Relaxed point defects in AgMg2InS4 (Pmn21)

Each is one defect in a periodic cell, named by the atoms that it adds and removes. Nearby atoms may have rearranged, and its site needn't be the most stable one. Unless it was free, the lattice is the bulk crystal's, which may come from another functional.

Mg in place of one S atom (Ag6In6Mg13S23, charge +4), loosely relaxed in r2SCAN+rVV10:
48
Lattice="0 6.9395 -6.6008 8.167 0 -6.6008 -8.167 -6.9395 -6.6008" pbc="T T T"
S 0.218 -0.776 -17.401
Ag -0.924 0.949 -15.686
S -1.943 -2.233 -14.164
S -0.014 -5.604 -13.854
S 6.199 4.637 -13.934
S 4.127 1.273 -13.842
Mg -2.233 -4.518 -13.445
S -0.08 1.031 -13.447
Ag -4.009 -1.066 -13.259
In 0.159 -1.422 -13.229
Mg 2.007 2.285 -13.161
Mg -2.19 2.291 -13.122
Mg 0.227 -5.14 -11.478
S 0.441 -2.644 -11.027
S -2.198 -4.752 -10.891
S -3.641 -1.169 -10.742
S 2.035 2.273 -10.723
S -2.225 2.521 -10.699
S 4.121 5.644 -10.662
S -6.062 -4.472 -10.625
S 4.209 -1.017 -10.631
S 6.173 2.483 -10.636
Mg -5.876 -1.996 -10.179
Mg 6.318 4.816 -9.998
In -4.147 -5.951 -9.946
Mg -1.797 -2.562 -9.877
In 4.135 1.333 -9.885
Mg 2.112 4.538 -9.827
Mg 2.215 -1.798 -9.652
Ag -0.129 1.704 -9.636
In -3.416 0.861 -9.485
Mg -6.197 -4.416 -8.041
S -5.956 -2.067 -7.754
S -4.203 -5.632 -7.487
S -1.903 -2.421 -7.47
S 2.013 -2.376 -7.373
S 3.959 1.252 -7.424
S 2.079 4.605 -7.361
S -0.045 1.1 -7.235
In 0.063 5.803 -6.723
Ag 4.077 -1.121 -6.582
In 0.015 -1.259 -6.458
Ag -3.909 -1.229 -6.523
Mg 1.962 2.298 -6.543
Mg -1.992 2.361 -6.448
S 0.077 -1.308 -3.994
Ag -0.008 1.108 -3.506
Mg -2.032 -2.172 -3.145

Mg in place of one S atom (Ag6In6Mg13S23, charge -2), loosely relaxed in r2SCAN+rVV10:
48
Lattice="0 6.9395 -6.6008 8.167 0 -6.6008 -8.167 -6.9395 -6.6008" pbc="T T T"
S -0.115 -1.403 -17.338
S 2.563 1.921 -17.32
Ag 0.323 1.08 -16.516
S 6.13 4.634 -14.184
S -2.035 -2.461 -14.068
S -0.007 1.021 -13.981
S -3.943 1.266 -14.021
S 4.033 1.36 -14.002
S 1.87 -2.417 -13.907
S 0.066 -5.792 -13.826
Ag -4.139 -1.169 -13.369
Mg -1.865 2.456 -13.383
Mg -2.055 -4.703 -13.222
Mg 1.935 2.204 -13.198
In -0.162 -1.333 -12.733
S -4.522 -1.721 -10.954
S -1.797 2.634 -10.947
S -1.933 -4.697 -10.769
S 4.043 -1.231 -10.659
S 1.878 2.179 -10.716
Mg -0.326 0.606 -10.645
S 5.96 2.222 -10.613
S 4.099 5.725 -10.611
Mg -2.399 -2.369 -10.09
Mg 1.931 4.676 -10.119
In -4.004 -5.774 -9.883
In -3.358 0.499 -9.874
In 3.918 1.094 -9.825
Mg 6.048 4.519 -9.846
Mg -6.359 -2.547 -9.73
Mg 3.043 -3.094 -9.421
Ag -0.267 2.829 -8.857
In 0.094 -0.887 -8.317
S -2.044 -2.28 -7.696
S 1.876 4.54 -7.641
S 1.97 -2.457 -7.398
S 3.992 1.234 -7.35
S -0.046 1.338 -6.9
Ag -4.141 -1.132 -6.75
In -0.025 5.718 -6.584
Mg -5.983 -4.683 -6.484
Ag 3.998 -1.203 -6.542
Mg -2.179 2.351 -6.452
Mg 2.05 2.408 -6.395
S 0.108 -1.196 -4.519
S 2.014 2.11 -3.977
Mg -1.853 -1.983 -3.559
Ag -0.091 0.801 -3.121

Mg in place of one S atom (Ag6In6Mg13S23, charge +3, atomic moments summing to 0.5 μB), loosely relaxed in r2SCAN+rVV10:
48
Lattice="0 6.9395 -6.6008 8.167 0 -6.6008 -8.167 -6.9395 -6.6008" pbc="T T T"
S 0.163 -0.895 -17.37
Ag -0.812 0.953 -15.697
S -1.929 -2.276 -14.157
S 4.058 1.283 -13.995
S 6.207 4.626 -14.004
S 0.068 -5.619 -13.746
S -0.043 1.034 -13.434
Mg -2.145 -4.537 -13.345
In 0.171 -1.418 -13.236
Ag -3.982 -1.102 -13.189
Mg -2.148 2.305 -13.083
Mg 2.059 2.27 -13.092
Mg 0.486 -5.085 -11.366
S 0.398 -2.544 -10.995
S -2.1 -4.692 -10.822
S -3.75 -1.095 -10.69
S 4.208 -1.029 -10.666
S 2.026 2.28 -10.654
S -2.261 2.444 -10.676
S 6.127 2.438 -10.743
S 4.135 5.649 -10.662
S -6.036 -4.533 -10.609
Mg -5.893 -2.052 -10.159
In -4.046 -5.935 -9.957
Mg 6.293 4.733 -9.988
Mg -1.862 -2.403 -9.863
In -4.257 1.214 -9.872
In 4.129 1.303 -9.859
Mg 2.116 4.562 -9.813
Mg 2.27 -1.917 -9.654
Ag -0.177 1.696 -9.621
Mg -6.133 -4.484 -8.027
S -5.95 -2.133 -7.721
S -4.121 -5.673 -7.495
S -1.886 -2.416 -7.448
S 2.029 -2.388 -7.35
S 4.032 1.262 -7.389
S 2.082 4.603 -7.354
S -0.001 1.121 -7.212
In 0.051 5.768 -6.683
Ag -3.879 -1.118 -6.595
Ag 4.11 -1.141 -6.595
Mg -2.056 2.309 -6.594
In 0.032 -1.235 -6.475
Mg 2.007 2.298 -6.535
S 0.089 -1.289 -4.003
Ag -0.047 1.137 -3.477
Mg -2.018 -2.231 -3.236

Mg in place of one S atom (Ag6In6Mg13S23, charge -1, atomic moments summing to 0.6 μB), relaxed in r2SCAN+rVV10:
48
Lattice="0 6.9395 -6.6008 8.167 0 -6.6008 -8.167 -6.9395 -6.6008" pbc="T T T"
S -0.038 -1.35 -17.293
S 2.211 2.134 -17.318
Ag 0.146 1.041 -16.244
S 6.136 4.592 -14.102
S -1.973 -2.497 -14.031
S 2.045 -2.504 -14.043
S -3.939 1.209 -14.022
S 0.062 -5.841 -13.909
S 3.97 1.336 -13.786
S 0.029 0.963 -13.638
Mg -2.046 -4.771 -13.26
Ag -4.06 -1.245 -13.343
Mg -1.912 2.42 -13.316
Mg 1.923 2.439 -13.231
In 0.053 -1.741 -12.658
Mg -0.028 0.718 -11.061
S -1.964 -4.795 -10.781
S -4.289 -1.418 -10.838
S -1.888 2.404 -10.846
S 4.101 -1.186 -10.719
S 1.97 2.291 -10.707
S 6.073 2.261 -10.612
S 4.116 5.675 -10.641
Mg -2.399 -2.562 -9.984
Mg 1.956 4.75 -9.983
In -4.03 -5.855 -9.886
Mg 2.375 -2.597 -9.855
In 4.024 1.141 -9.891
Mg -6.216 -2.477 -9.845
Mg 6.116 4.542 -9.818
In -3.832 0.906 -9.74
Ag -0.051 2.7 -8.91
In -0.076 -0.726 -8.47
S -1.977 -2.307 -7.655
S 1.847 -2.283 -7.57
S 1.934 4.528 -7.522
S 4.021 1.177 -7.414
S -0.055 1.25 -6.874
Ag -4.06 -1.178 -6.737
Mg -6.013 -4.758 -6.572
Ag 3.956 -1.269 -6.597
In -0.023 5.704 -6.556
Mg 2.072 2.296 -6.483
Mg -2.155 2.35 -6.446
S 0.026 -1.38 -4.406
S 2.09 2.178 -4.056
Mg -1.931 -2.162 -3.402
Ag -0.005 0.784 -3.249

Mg in place of one Ag atom (Ag5In6Mg13S24, charge +1), relaxed in r2SCAN+rVV10:
48
Lattice="0 6.9395 -6.6008 8.167 0 -6.6008 -8.167 -6.9395 -6.6008" pbc="T T T"
S 0.002 -1.198 -17.297
Mg -0.003 1.147 -16.549
S -2.013 -2.347 -14.062
S 2.024 -2.335 -14.061
S 0.001 1.149 -14.066
S -4.077 1.275 -14.024
S 4.077 1.27 -14.033
S 6.16 4.594 -14.041
S 0.01 -5.766 -13.886
Mg -2.051 -4.636 -13.226
In 0.002 -1.22 -13.23
Ag -4.093 -1.141 -13.176
Mg -2.035 2.323 -13.225
Mg 2.04 2.318 -13.218
S 0.002 -1.259 -10.768
S -2.096 2.348 -10.785
S 2.07 2.328 -10.781
S 6.095 2.334 -10.754
S -2.029 -4.638 -10.735
S 2.023 -4.635 -10.732
S -4.081 -1.173 -10.632
S 4.092 -1.178 -10.623
S 4.085 5.766 -10.63
In -4.112 -5.777 -9.886
Mg -6.106 -2.324 -9.898
Mg -2.033 -2.288 -9.914
Mg 2.043 -2.278 -9.912
In -4.056 1.171 -9.888
Ag -0.022 1.152 -9.867
In 4.076 1.184 -9.911
Mg 2.041 4.612 -9.909
Mg 6.106 4.608 -9.904
S -1.982 -2.345 -7.481
S 1.985 -2.348 -7.478
S 2.002 4.595 -7.456
S 4.078 1.27 -7.436
S -0.002 1.166 -7.327
Mg -6.114 -4.62 -6.616
In 0.004 -1.18 -6.588
Ag -4.046 -1.144 -6.563
Ag 4.062 -1.146 -6.582
Mg -2.039 2.3 -6.597
Mg 2.036 2.3 -6.615
In 0 5.743 -6.63
S 2.091 2.345 -4.162
S 0.006 -1.275 -4.118
Mg -2.036 -2.31 -3.291
Ag -0.002 1.133 -3.247

In in place of one S atom (Ag6In7Mg12S23, charge +1), relaxed in r2SCAN+rVV10:
48
Lattice="0 6.9395 -6.6008 8.167 0 -6.6008 -8.167 -6.9395 -6.6008" pbc="T T T"
S 0.078 -1.248 -17.376
Ag -0.403 0.901 -16.237
S -1.969 -2.344 -14.093
S 2.074 -2.288 -14.128
S -0.09 -5.868 -13.999
S -4.127 1.237 -14.01
S 4.09 1.239 -14.045
S 6.16 4.543 -14.025
S -0.003 1.147 -13.822
Mg -2.051 -4.618 -13.232
In 0.042 -1.24 -13.221
Ag -4.045 -1.203 -13.086
Mg 2.121 2.223 -13.144
Mg -2.083 2.263 -13.054
In 1.158 -4.292 -11.429
S -2.077 -4.538 -10.776
S 6.164 2.382 -10.839
S 0.077 -1.426 -10.721
S 2.101 2.233 -10.696
S -2.018 2.281 -10.65
S -6.001 -4.57 -10.556
S 4.178 -1.141 -10.609
S -3.952 -0.988 -10.599
S 4.126 5.704 -10.615
Mg -5.945 -2.108 -9.99
In -4.437 1.539 -10.011
In -3.93 -5.859 -9.868
In 4.222 1.245 -9.915
Mg 6.207 4.625 -9.934
Mg -2.071 -2.23 -9.808
Ag 0.006 0.989 -9.804
Mg 2.101 4.521 -9.844
Mg 2.121 -1.465 -9.481
Mg -6.243 -4.657 -7.946
S -1.979 -2.424 -7.385
S 4.086 1.257 -7.42
S 2.061 4.519 -7.394
S 2.002 -2.39 -7.315
S 0.075 1.066 -7.251
Mg -2.034 2.218 -6.7
In 0.021 5.66 -6.668
Ag -3.997 -1.103 -6.571
Ag 4.12 -1.142 -6.559
In -0.023 -1.272 -6.455
Mg 2.058 2.253 -6.488
S 0.061 -1.337 -4.006
Ag -0.05 1.089 -3.377
Mg -2.001 -2.399 -3.256

In in place of one S atom (Ag6In7Mg12S23, charge +3), relaxed in r2SCAN+rVV10:
48
Lattice="0 6.9395 -6.6008 8.167 0 -6.6008 -8.167 -6.9395 -6.6008" pbc="T T T"
S 0.051 -1.187 -17.311
Ag -0.128 1.134 -16.328
S -1.965 -2.405 -14.075
S 2.063 -2.365 -14.062
S -4.088 1.123 -14.072
S -0.106 -5.87 -13.96
S 4.09 1.206 -13.964
S 0.027 1.12 -13.816
Mg -2.1 -4.694 -13.249
Ag -4.046 -1.283 -13.185
In 0.044 -1.295 -13.193
Mg -2.115 2.222 -13.211
Mg 2.085 2.215 -13.051
S 6.333 2.345 -10.898
S -2.014 -4.54 -10.796
S -2.268 2.336 -10.758
S -4.077 -1.045 -10.66
S 4.106 5.648 -10.657
S 0.178 -1.452 -10.634
S 2.12 2.157 -10.608
S -5.992 -4.638 -10.545
S 3.905 -1.189 -10.451
In 1.746 -3.484 -10.039
In 4.393 1.244 -10.044
In -3.892 -5.892 -9.925
Mg -6.062 -2.212 -9.919
Mg -2.083 -2.243 -9.865
Ag -0.24 1.236 -9.912
Mg 6.208 4.615 -9.927
In -4.283 1.254 -9.833
Mg 2.09 4.513 -9.794
Mg 2.027 -0.296 -8.948
Mg -6.213 -4.742 -7.784
S 1.957 -2.45 -7.543
S 3.993 1.126 -7.525
S -1.955 4.485 -7.451
S -2.118 -2.415 -7.427
S 0.194 0.908 -7.381
S 2.007 4.484 -7.365
Mg -1.923 2.181 -6.757
Ag 4.154 -1.273 -6.575
In 0.016 5.688 -6.588
In -0.104 -1.432 -6.499
Ag -4.11 -1.163 -6.381
Mg 2.074 2.256 -6.431
S 0.006 -1.474 -4.076
Mg -2.139 -2.322 -3.258
Ag 0.04 0.923 -3.316

In in place of one S atom (Ag6In7Mg12S23, charge -1), loosely relaxed in r2SCAN+rVV10:
48
Lattice="0 6.9395 -6.6008 8.167 0 -6.6008 -8.167 -6.9395 -6.6008" pbc="T T T"
S -0.152 -1.178 -17.449
Ag 0.003 1.244 -16.535
S 2.023 -2.419 -14.15
S -1.83 -2.349 -14.064
S 4.146 1.152 -14.061
S 0.023 -5.78 -13.996
S 0.089 1.076 -13.995
S -4.086 1.176 -14.019
Ag -3.967 -1.321 -13.292
Mg -1.975 -4.575 -13.169
Mg -1.965 2.114 -13.248
Mg 2.091 2.147 -13.191
In 0.192 -1.226 -12.859
S 2.088 -4.42 -10.758
S -4.526 -1.117 -10.787
S -2.127 2.254 -10.802
S 6.106 2.378 -10.77
S -2.143 -4.446 -10.707
S 2.109 2.255 -10.734
S 4.187 -1.123 -10.608
S 4.114 5.792 -10.633
In -0.368 -0.979 -10.142
Mg 2.029 4.642 -10.085
In -4.089 -5.743 -9.889
Mg -6.418 -2.336 -9.924
In -4.177 1.159 -9.929
Mg 6.105 4.641 -9.855
In 4.159 1.202 -9.849
Mg -2.724 -2.258 -9.66
Mg 2.215 -2.198 -9.669
Ag -0.049 1.827 -9.539
S -1.909 4.543 -7.656
S 2.017 4.585 -7.604
S 4.145 1.299 -7.386
S -2.101 -2.52 -7.3
S 2.351 -2.505 -7.251
In 0.134 -1.319 -7.213
S 0.042 1.232 -7.145
In 0.029 5.733 -6.709
Mg -6.097 -4.638 -6.613
Ag 4.365 -1.097 -6.559
Mg -2.057 2.327 -6.618
Mg 2.103 2.363 -6.593
Ag -4.163 -1.229 -6.537
S 0.064 -1.35 -4.49
S 2.058 2.327 -4.156
Mg -1.921 -2.309 -3.536
Ag -0.017 0.922 -3.383

In in place of one S atom (Ag6In7Mg12S23, charge -3), loosely relaxed in r2SCAN+rVV10:
48
Lattice="0 6.9395 -6.6008 8.167 0 -6.6008 -8.167 -6.9395 -6.6008" pbc="T T T"
S -0.12 -1.291 -17.38
Ag 0.724 0.888 -16.198
S 1.94 -2.233 -14.289
S 6.09 4.535 -14.057
S -1.982 -2.369 -13.937
S -0.022 1.132 -13.759
S 4.077 1.171 -13.825
Ag -4.047 -0.907 -13.104
Mg -2.168 2.221 -13.129
Mg 2.048 2.268 -13.08
In 0.044 -1.255 -13.035
Mg -1.968 -4.636 -12.918
In 1.974 -4.374 -11.642
S -0.707 -4.34 -10.868
S -2.49 2.258 -10.697
S 5.966 2.476 -10.743
S -3.856 -1.385 -10.61
S 4.08 -1.046 -10.554
S 0.132 -0.922 -10.58
S 1.985 2.346 -10.626
In -3.601 -5.58 -10.454
S 4.003 5.674 -10.549
Mg -6.1 -2.181 -10.123
Mg -1.73 -2.372 -9.892
Mg 2.078 -2.274 -9.854
In 4.049 1.271 -9.763
Ag -0.305 1.464 -9.776
Mg 2.022 4.611 -9.781
Mg 6.043 4.688 -9.777
In -4.669 1.028 -9.747
S -3.926 -5.702 -7.838
Mg -6.19 -4.784 -7.824
S 7.877 1.051 -7.635
S -1.992 -2.415 -7.421
S 1.995 -2.379 -7.396
S 4.06 1.363 -7.276
S 1.973 4.603 -7.315
S -0.004 1.151 -7.2
Mg -2.092 2.283 -6.555
In -0.096 5.781 -6.637
Ag -4.157 -1.312 -6.511
In -0.015 -1.254 -6.548
Ag 4.061 -1.105 -6.472
Mg 1.994 2.326 -6.359
S -0.092 -1.466 -4.081
S 1.905 2.348 -3.912
Ag -0.264 0.996 -3.588
Mg -2.215 -2.428 -3.291

In in place of one S atom (Ag6In7Mg12S23, charge +2, atomic moments summing to 0.6 μB), relaxed in r2SCAN+rVV10:
48
Lattice="0 6.9395 -6.6008 8.167 0 -6.6008 -8.167 -6.9395 -6.6008" pbc="T T T"
S 0.055 -1.207 -17.304
Ag -0.368 1.051 -16.301
S -1.979 -2.402 -14.083
S 2.055 -2.335 -14.049
S -4.094 1.141 -14.05
S 4.158 1.185 -13.986
S -0.096 -5.852 -13.906
S 0.024 1.101 -13.811
Mg -2.13 -4.694 -13.26
In 0.023 -1.292 -13.16
Mg -2.089 2.227 -13.177
Ag -4.051 -1.27 -13.119
Mg 2.145 2.167 -13.099
S 6.337 2.377 -10.905
S -2.151 -4.522 -10.826
S 2.158 2.2 -10.66
S -2.103 2.364 -10.749
S 4.094 5.664 -10.653
S 0.15 -1.411 -10.642
S -4.033 -1.001 -10.619
S -6.036 -4.591 -10.535
S 3.974 -1.151 -10.475
In 4.397 1.25 -10.072
In 1.434 -3.791 -9.997
Ag -0.127 1.128 -9.978
In -3.965 -5.88 -9.909
Mg -6.015 -2.152 -9.901
Mg -2.078 -2.22 -9.87
In -4.27 1.404 -9.917
Mg 6.201 4.626 -9.928
Mg 2.082 4.512 -9.806
Mg 2.061 -0.434 -8.998
Mg -6.214 -4.705 -7.746
S 1.965 -2.487 -7.545
S 3.994 1.127 -7.537
S -2.07 -2.429 -7.432
S 0.226 0.897 -7.386
S -1.948 4.495 -7.441
S 2.016 4.49 -7.369
Mg -1.893 2.167 -6.775
Ag 4.126 -1.281 -6.584
In 0.022 5.685 -6.578
In -0.061 -1.438 -6.487
Ag -4.067 -1.17 -6.409
Mg 2.079 2.251 -6.435
S 0.027 -1.403 -4.055
Mg -2.106 -2.314 -3.26
Ag 0.022 0.98 -3.259

In in place of one S atom (Ag6In7Mg12S23, charge -2, atomic moments summing to 0.4 μB), relaxed in r2SCAN+rVV10:
48
Lattice="0 6.9395 -6.6008 8.167 0 -6.6008 -8.167 -6.9395 -6.6008" pbc="T T T"
S -0.113 -1.27 -17.369
Ag 0.772 0.91 -16.22
S 1.949 -2.206 -14.296
S -1.986 -2.386 -13.956
S 6.105 4.534 -14.045
S 4.069 1.197 -13.857
S -0.041 1.152 -13.791
In 0.015 -1.23 -13.087
Ag -4.048 -0.957 -13.129
Mg -2.181 2.233 -13.119
Mg 2.033 2.255 -13.074
Mg -1.948 -4.638 -12.921
In 1.94 -4.29 -11.627
S -0.699 -4.331 -10.857
S -2.526 2.267 -10.691
S 5.972 2.42 -10.727
S -3.872 -1.417 -10.632
S 4.085 -1.061 -10.551
S 0.079 -0.9 -10.624
S 1.969 2.328 -10.618
S 4.016 5.673 -10.54
In -3.596 -5.593 -10.385
Mg -6.118 -2.207 -10.146
Mg -1.745 -2.378 -9.888
Mg 2.022 -2.113 -9.816
In -4.627 0.927 -9.766
In 4.029 1.268 -9.762
Ag -0.342 1.48 -9.772
Mg 2.032 4.607 -9.784
Mg 6.05 4.657 -9.797
Mg -6.185 -4.703 -7.951
S -3.998 -5.696 -7.744
S 7.997 1.071 -7.533
S -2.008 -2.409 -7.423
S 1.994 -2.384 -7.393
S 4.092 1.331 -7.282
S 1.986 4.574 -7.321
S -0.001 1.133 -7.21
In -0.029 -1.259 -6.552
Mg -2.083 2.27 -6.551
In -0.072 5.745 -6.63
Ag -4.141 -1.269 -6.518
Ag 4.073 -1.124 -6.455
Mg 2.011 2.294 -6.392
S -0.08 -1.463 -4.088
S 1.901 2.33 -3.944
Ag -0.255 0.978 -3.498
Mg -2.184 -2.427 -3.276

In in place of one Ag atom (Ag5In7Mg12S24, charge +2), relaxed in r2SCAN+rVV10:
48
Lattice="0 6.9395 -6.6008 8.167 0 -6.6008 -8.167 -6.9395 -6.6008" pbc="T T T"
S 0.002 -1.224 -17.319
In -0.005 1.151 -16.55
S -2.026 -2.338 -14.061
S 2.05 -2.325 -14.053
S 0.005 1.146 -14.036
S -4.074 1.267 -14.022
S 4.083 1.262 -14.015
S 6.146 4.587 -14.027
S 0.014 -5.757 -13.879
Mg -2.061 -4.643 -13.289
In 0.007 -1.28 -13.225
Ag -4.105 -1.14 -13.178
Mg -2.069 2.355 -13.217
Mg 2.083 2.351 -13.199
S -2.061 -4.625 -10.751
S 0.002 -1.243 -10.777
S 2.065 2.313 -10.777
S -2.106 2.354 -10.79
S 2.055 -4.616 -10.735
S 6.106 2.332 -10.745
S 4.075 5.756 -10.652
S -4.078 -1.181 -10.646
S 4.1 -1.183 -10.619
In -4.173 -5.819 -9.87
Mg -6.071 -2.337 -9.879
Mg -2.022 -2.242 -9.896
Mg 2.041 -2.216 -9.885
In -4.005 1.136 -9.851
Ag -0.033 1.166 -9.866
In 4.079 1.181 -9.915
Mg 2.036 4.595 -9.914
Mg 6.064 4.591 -9.895
S -1.971 -2.336 -7.48
S 1.973 -2.34 -7.472
S 2.013 4.588 -7.457
S 4.069 1.267 -7.441
S -0.008 1.163 -7.336
Mg -6.11 -4.619 -6.656
In 0 5.74 -6.714
In 0.004 -1.166 -6.564
Ag 4.052 -1.141 -6.602
Mg -2.028 2.294 -6.584
Mg 2.026 2.289 -6.629
Ag -4.019 -1.144 -6.542
S 2.087 2.352 -4.171
S 0.006 -1.274 -4.101
Mg -2.034 -2.307 -3.277
Ag 0.001 1.129 -3.247

In in place of one Ag atom (Ag5In7Mg12S24, charge +1, atomic moments summing to 0.7 μB), relaxed in r2SCAN+rVV10:
48
Lattice="0 6.9395 -6.6008 8.167 0 -6.6008 -8.167 -6.9395 -6.6008" pbc="T T T"
S -0.002 -1.344 -17.357
In -0.004 1.203 -16.607
S -2.011 -2.331 -14.077
S 2.027 -2.319 -14.081
S 6.148 4.585 -14.06
S -4.07 1.259 -14.049
S 4.093 1.271 -14.027
S 0.007 1.142 -13.922
S 0.007 -5.765 -13.821
Mg -2.087 -4.624 -13.275
In 0.006 -1.245 -13.201
Ag -4.093 -1.145 -13.172
Mg -2.053 2.322 -13.199
Mg 2.068 2.32 -13.197
S -2.233 -4.536 -10.811
S 2.223 -4.514 -10.802
S -2.016 2.345 -10.766
S 2.071 2.319 -10.771
S -0.001 -1.316 -10.742
S 6.091 2.323 -10.747
S 4.111 -1.163 -10.632
S -4.091 -1.138 -10.635
S 4.074 5.754 -10.642
In -4.186 -5.795 -9.904
Mg -6.086 -2.339 -9.909
Mg -2.07 -2.257 -9.888
Mg 2.077 -2.23 -9.878
Ag 0.018 1.09 -9.863
In -3.984 1.194 -9.877
In 4.075 1.185 -9.914
Mg 2.04 4.598 -9.92
Mg 6.083 4.591 -9.909
S -1.983 -2.351 -7.463
S 1.982 -2.35 -7.457
S 2.016 4.588 -7.473
S 4.052 1.259 -7.445
S -0.006 1.156 -7.329
Mg -6.085 -4.604 -6.66
In 0 5.713 -6.667
In 0.001 -1.181 -6.57
Ag -4.047 -1.142 -6.565
Ag 4.068 -1.146 -6.587
Mg -2.029 2.302 -6.588
Mg 2.022 2.3 -6.61
S 2.018 2.33 -4.157
S 0.012 -1.261 -4.102
Mg -2.03 -2.309 -3.301
Ag -0.037 1.125 -3.18

In in place of one Mg atom (Ag6In7Mg11S24, charge -1), relaxed in r2SCAN+rVV10:
48
Lattice="0 6.9395 -6.6008 8.167 0 -6.6008 -8.167 -6.9395 -6.6008" pbc="T T T"
S -0.021 -1.289 -17.432
S 2.052 2.158 -17.107
Ag -0.123 1.063 -16.294
S 2.241 -1.243 -14.691
S -1.925 -2.316 -14.061
S 6.158 4.567 -14.065
S -0.044 -5.816 -13.999
S -0.145 1.161 -13.754
S 4.194 1.35 -13.835
Ag -4.034 -1.004 -13.372
Mg -2.037 -4.634 -13.259
In 0.224 -1.319 -13.27
Mg 1.99 2.216 -13.218
Mg -2.174 2.277 -13.094
S -2.098 -4.667 -10.802
S -3.876 -1.243 -10.83
S 0.123 -1.326 -10.74
S -2.25 2.236 -10.662
S 2.051 2.291 -10.745
S 6.085 2.344 -10.712
S 4.084 -1.244 -10.591
S 4.078 5.788 -10.563
Mg -6.03 -2.254 -10.232
Mg -1.924 -2.385 -9.952
In -4.124 -5.706 -9.865
Ag -0.105 1.094 -9.934
In 4.068 1.14 -9.949
Mg 2.047 4.584 -9.917
Mg 6.147 4.644 -9.896
Mg 2.076 -2.447 -9.821
In -4.194 0.909 -9.652
S -1.974 -2.401 -7.489
S 4.092 1.24 -7.468
S 2.021 4.58 -7.471
S -4.275 -5.511 -7.416
S 2.044 -2.385 -7.382
S 0.034 1.11 -7.342
Mg 2.06 2.274 -6.658
In -0.014 5.753 -6.677
In 0.008 -1.249 -6.608
In -6.381 -4.036 -6.496
Ag -4.006 -1.217 -6.495
Ag 4.117 -1.138 -6.503
Mg -1.92 2.334 -6.543
S 2.046 2.323 -4.217
S -0.025 -1.357 -4.134
Mg -2.061 -2.428 -3.291
Ag -0.018 1.065 -3.315

In in place of one Mg atom (Ag6In7Mg11S24, charge -2, atomic moments summing to 0.6 μB), loosely relaxed in r2SCAN+rVV10:
48
Lattice="0 6.9395 -6.6008 8.167 0 -6.6008 -8.167 -6.9395 -6.6008" pbc="T T T"
S 0.013 -1.317 -17.475
S 1.93 2.152 -16.978
Ag -0.237 0.966 -16.164
S 2.255 -1.128 -14.8
S -2.02 -2.307 -14.172
S 6.216 4.62 -14.089
S 0.072 -5.688 -13.97
S 4.191 1.374 -13.77
S -0.18 1.046 -13.649
Ag -4.016 -0.927 -13.432
Mg -2.006 -4.579 -13.333
In 0.235 -1.524 -13.188
Mg 1.939 2.156 -13.2
Mg -2.19 2.217 -13.039
S -2.003 -4.639 -10.886
S -3.835 -1.245 -10.904
S 2.018 2.279 -10.723
S 6.136 2.297 -10.726
S 4.083 5.714 -10.692
S 0.088 -1.251 -10.561
S 4.045 -1.241 -10.581
S -2.389 2.228 -10.612
Mg -5.966 -2.287 -10.264
In 4.073 1.156 -9.984
Mg 2.044 4.591 -9.96
Mg 6.152 4.621 -9.975
In -3.986 -5.779 -9.929
Mg -1.928 -2.394 -9.914
Ag -0.209 1.194 -9.907
Mg 2.029 -2.431 -9.757
In -4.352 0.794 -9.563
S -4.262 -5.463 -7.497
S 4.114 1.254 -7.498
S 2.035 4.614 -7.514
S -1.998 -2.439 -7.441
S 2.011 -2.422 -7.325
S 0.047 1.142 -7.312
Mg 2.09 2.311 -6.678
In 0.038 5.853 -6.709
In -0.021 -1.233 -6.628
Ag 4.114 -1.142 -6.624
Mg -1.914 2.38 -6.558
Ag -4.093 -1.295 -6.503
In -6.192 -3.934 -6.341
S 2.138 2.296 -4.249
S -0.05 -1.35 -4.14
Mg -2.092 -2.435 -3.312
Ag 0.092 1.074 -3.293
